Relaxed structures: P-3m1 Sc2C(0001) on Fm-3m Rh(111)

9 cells of Sc2C(0001) on 13 of Rh(111), with [1-210] along [3-41]; the film is strained by −2.9% and −2.9% in the plane and +0.5% along its normal. The learned potential PET-MAD placed the film on the substrate, for up to three pairs of terminations. DFT then relaxed up to 6 Å on each side of the interface, with the rest of the substrate held and the rest of the film rigid, and the same atoms of each slab alone.

The interface (27 C, 78 Rh and 54 Sc atoms), relaxed in r2SCAN+rVV10:
159
Lattice="-2.6831 9.2946 0 -6.7078 -6.971 0 0 0 40.32" pbc="T T F"
Rh -6.706 -3.873 6.732
Rh -4.022 -3.873 6.732
Rh -8.047 -1.55 6.732
Rh -5.364 -1.55 6.732
Rh -2.681 -1.55 6.732
Rh -6.706 0.774 6.732
Rh -4.022 0.774 6.732
Rh -1.339 0.774 6.732
Rh -8.047 3.098 6.732
Rh -5.364 3.098 6.732
Rh -2.681 3.098 6.732
Rh -4.022 5.421 6.732
Rh -2.681 7.745 6.732
Rh -6.707 -5.424 8.871
Rh -5.365 -3.1 8.871
Rh -6.707 -0.777 8.871
Rh -4.024 -0.777 8.871
Rh -1.341 -0.777 8.871
Rh -8.049 1.547 8.871
Rh -5.365 1.547 8.871
Rh -2.682 1.547 8.871
Rh -6.707 3.871 8.871
Rh -4.024 3.871 8.871
Rh -1.341 3.87 8.871
Rh -5.365 6.194 8.871
Rh -2.682 6.194 8.871
Rh -5.36 -4.643 11.034
Rh -6.702 -2.319 11.034
Rh -4.019 -2.319 11.034
Rh -8.043 0.005 11.034
Rh -5.36 0.005 11.034
Rh -2.677 0.005 11.034
Rh -9.385 2.328 11.034
Rh -6.702 2.328 11.034
Rh -4.019 2.328 11.034
Rh -1.336 2.328 11.034
Rh -5.36 4.652 11.034
Rh -2.677 4.652 11.034
Rh -4.019 6.976 11.034
Rh -6.694 -3.87 13.226
Rh -4.01 -3.867 13.229
Rh -8.045 -1.545 13.212
Rh -5.351 -1.54 13.213
Rh -2.671 -1.536 13.23
Rh -6.701 0.79 13.213
Rh -4.012 0.792 13.226
Rh -1.33 0.785 13.242
Rh -8.041 3.106 13.232
Rh -5.356 3.112 13.229
Rh -2.673 3.106 13.228
Rh -4.019 5.43 13.228
Rh -2.68 7.753 13.228
Rh -6.71 -0.775 15.336
Rh -6.697 -5.438 15.437
Rh -5.339 -3.11 15.383
Rh -4.015 -0.751 15.388
Rh -1.351 -0.772 15.441
Rh -8.07 1.543 15.401
Rh -5.369 1.571 15.392
Rh -2.67 1.56 15.436
Rh -6.706 3.871 15.429
Rh -4.02 3.869 15.426
Rh -1.324 3.851 15.387
Rh -5.362 6.202 15.427
Rh -2.7 6.181 15.394
Rh -6.653 -2.305 17.489
Rh -8.056 -0.071 17.519
Rh -5.414 0.03 17.503
Rh -5.308 -4.621 17.647
Rh -4.021 -2.26 17.597
Rh -6.746 2.297 17.616
Rh -2.638 4.607 17.606
Rh -2.723 0.049 17.657
Rh -1.273 2.346 17.662
Rh -4.059 2.351 17.654
Rh -5.357 4.65 17.656
Rh -4.033 6.929 17.658
Rh -2.687 9.244 17.664
Sc -6.242 -5.604 19.929
Sc -7.17 -2.529 19.934
Sc -1.737 -0.944 19.928
Sc -4.818 -0.2 19.935
Sc -8.009 0.666 19.933
Sc -2.643 2.134 19.929
Sc -3.984 -3.323 19.952
Sc -5.746 2.94 19.955
Sc -3.571 5.271 19.951
C -6.664 -0.691 21.211
C -5.793 -3.792 21.265
C -3.529 -1.493 21.27
C -1.307 0.855 21.294
C -4.427 1.617 21.274
C -7.549 2.424 21.279
C -2.22 3.962 21.27
C -5.327 4.728 21.302
C -3.077 7.066 21.273
Sc -5.337 -1.984 22.425
Sc -6.215 1.106 22.433
Sc -1.74 5.775 22.429
Sc -3.087 0.326 22.454
Sc -0.87 2.666 22.451
Sc -3.983 3.429 22.465
Sc -7.127 4.221 22.466
Sc -4.868 6.544 22.463
Sc -2.637 8.872 22.457
Sc -6.199 -5.617 25.686
Sc -3.964 -3.293 25.686
Sc -7.094 -2.518 25.686
Sc -1.728 -0.969 25.686
Sc -4.858 -0.195 25.686
Sc -7.988 0.58 25.686
Sc -2.622 2.129 25.686
Sc -5.752 2.903 25.686
Sc -3.516 5.227 25.686
C -5.751 -3.81 26.942
C -3.515 -1.486 26.942
C -6.645 -0.711 26.942
C -1.279 0.838 26.942
C -4.409 1.612 26.942
C -7.539 2.387 26.942
C -2.173 3.936 26.942
C -5.303 4.71 26.942
C -3.068 7.034 26.942
Sc -5.303 -2.003 28.194
Sc -3.067 0.321 28.194
Sc -6.198 1.095 28.194
Sc -0.831 2.644 28.194
Sc -3.962 3.419 28.194
Sc -7.092 4.193 28.194
Sc -1.726 5.742 28.194
Sc -4.856 6.517 28.194
Sc -2.62 8.841 28.194
Sc -6.193 -5.611 31.229
Sc -3.957 -3.288 31.229
Sc -7.088 -2.513 31.229
Sc -1.721 -0.964 31.229
Sc -4.852 -0.19 31.229
Sc -7.982 0.585 31.229
Sc -2.616 2.134 31.229
Sc -5.746 2.909 31.229
Sc -3.51 5.232 31.229
C -5.745 -3.806 32.511
C -3.51 -1.482 32.511
C -6.64 -0.708 32.511
C -1.274 0.841 32.511
C -4.404 1.616 32.511
C -7.534 2.391 32.511
C -2.168 3.94 32.511
C -5.298 4.714 32.511
C -3.062 7.038 32.511
Sc -5.298 -1.999 33.721
Sc -3.062 0.325 33.721
Sc -6.192 1.099 33.721
Sc -0.826 2.648 33.721
Sc -3.956 3.423 33.721
Sc -7.086 4.197 33.721
Sc -1.72 5.747 33.721
Sc -4.85 6.521 33.721
Sc -2.615 8.845 33.721

The strained slab of P-3m1 Sc2C(0001) alone (27 C and 54 Sc atoms), relaxed in r2SCAN+rVV10:
81
Lattice="-2.6831 9.2946 0 -6.7078 -6.971 0 0 0 26.88" pbc="T T F"
Sc -6.208 -5.627 6.6
Sc -3.972 -3.303 6.6
Sc -7.103 -2.529 6.6
Sc -1.737 -0.98 6.6
Sc -4.867 -0.205 6.6
Sc -7.997 0.569 6.6
Sc -2.631 2.119 6.6
Sc -5.761 2.893 6.6
Sc -3.525 5.217 6.6
C -5.76 -3.813 7.76
C -3.524 -1.49 7.76
C -6.654 -0.715 7.76
C -1.288 0.834 7.76
C -4.418 1.609 7.76
C -7.548 2.383 7.76
C -2.182 3.932 7.76
C -5.312 4.707 7.76
C -3.076 7.03 7.761
Sc -5.313 -2.009 9.075
Sc -3.077 0.315 9.075
Sc -6.208 1.089 9.075
Sc -0.841 2.639 9.075
Sc -3.971 3.413 9.075
Sc -7.102 4.188 9.075
Sc -1.736 5.737 9.075
Sc -4.866 6.511 9.075
Sc -2.63 8.835 9.075
Sc -6.213 -5.611 12.19
Sc -3.977 -3.288 12.19
Sc -7.107 -2.513 12.19
Sc -1.741 -0.964 12.19
Sc -4.871 -0.189 12.19
Sc -8.002 0.585 12.19
Sc -2.635 2.134 12.19
Sc -5.766 2.909 12.19
Sc -3.53 5.232 12.19
C -5.764 -3.804 13.447
C -3.528 -1.481 13.447
C -6.658 -0.706 13.447
C -1.292 0.843 13.447
C -4.422 1.617 13.447
C -7.553 2.392 13.447
C -2.186 3.941 13.447
C -5.317 4.716 13.447
C -3.081 7.039 13.447
Sc -5.317 -1.998 14.699
Sc -3.081 0.326 14.699
Sc -6.211 1.1 14.699
Sc -0.845 2.65 14.699
Sc -3.975 3.424 14.699
Sc -7.105 4.199 14.699
Sc -1.739 5.748 14.699
Sc -4.87 6.522 14.699
Sc -2.634 8.846 14.699
Sc -6.206 -5.606 17.734
Sc -3.971 -3.282 17.734
Sc -7.101 -2.508 17.734
Sc -1.735 -0.959 17.734
Sc -4.865 -0.184 17.734
Sc -7.995 0.59 17.734
Sc -2.629 2.139 17.734
Sc -5.759 2.914 17.734
Sc -3.523 5.238 17.734
C -5.759 -3.8 19.016
C -3.523 -1.477 19.016
C -6.653 -0.702 19.016
C -1.287 0.847 19.016
C -4.417 1.621 19.016
C -7.548 2.396 19.016
C -2.181 3.945 19.016
C -5.312 4.72 19.016
C -3.076 7.043 19.016
Sc -5.311 -1.994 20.226
Sc -3.075 0.33 20.226
Sc -6.205 1.105 20.226
Sc -0.839 2.654 20.226
Sc -3.969 3.428 20.226
Sc -7.1 4.203 20.226
Sc -1.733 5.752 20.226
Sc -4.864 6.527 20.226
Sc -2.628 8.85 20.226
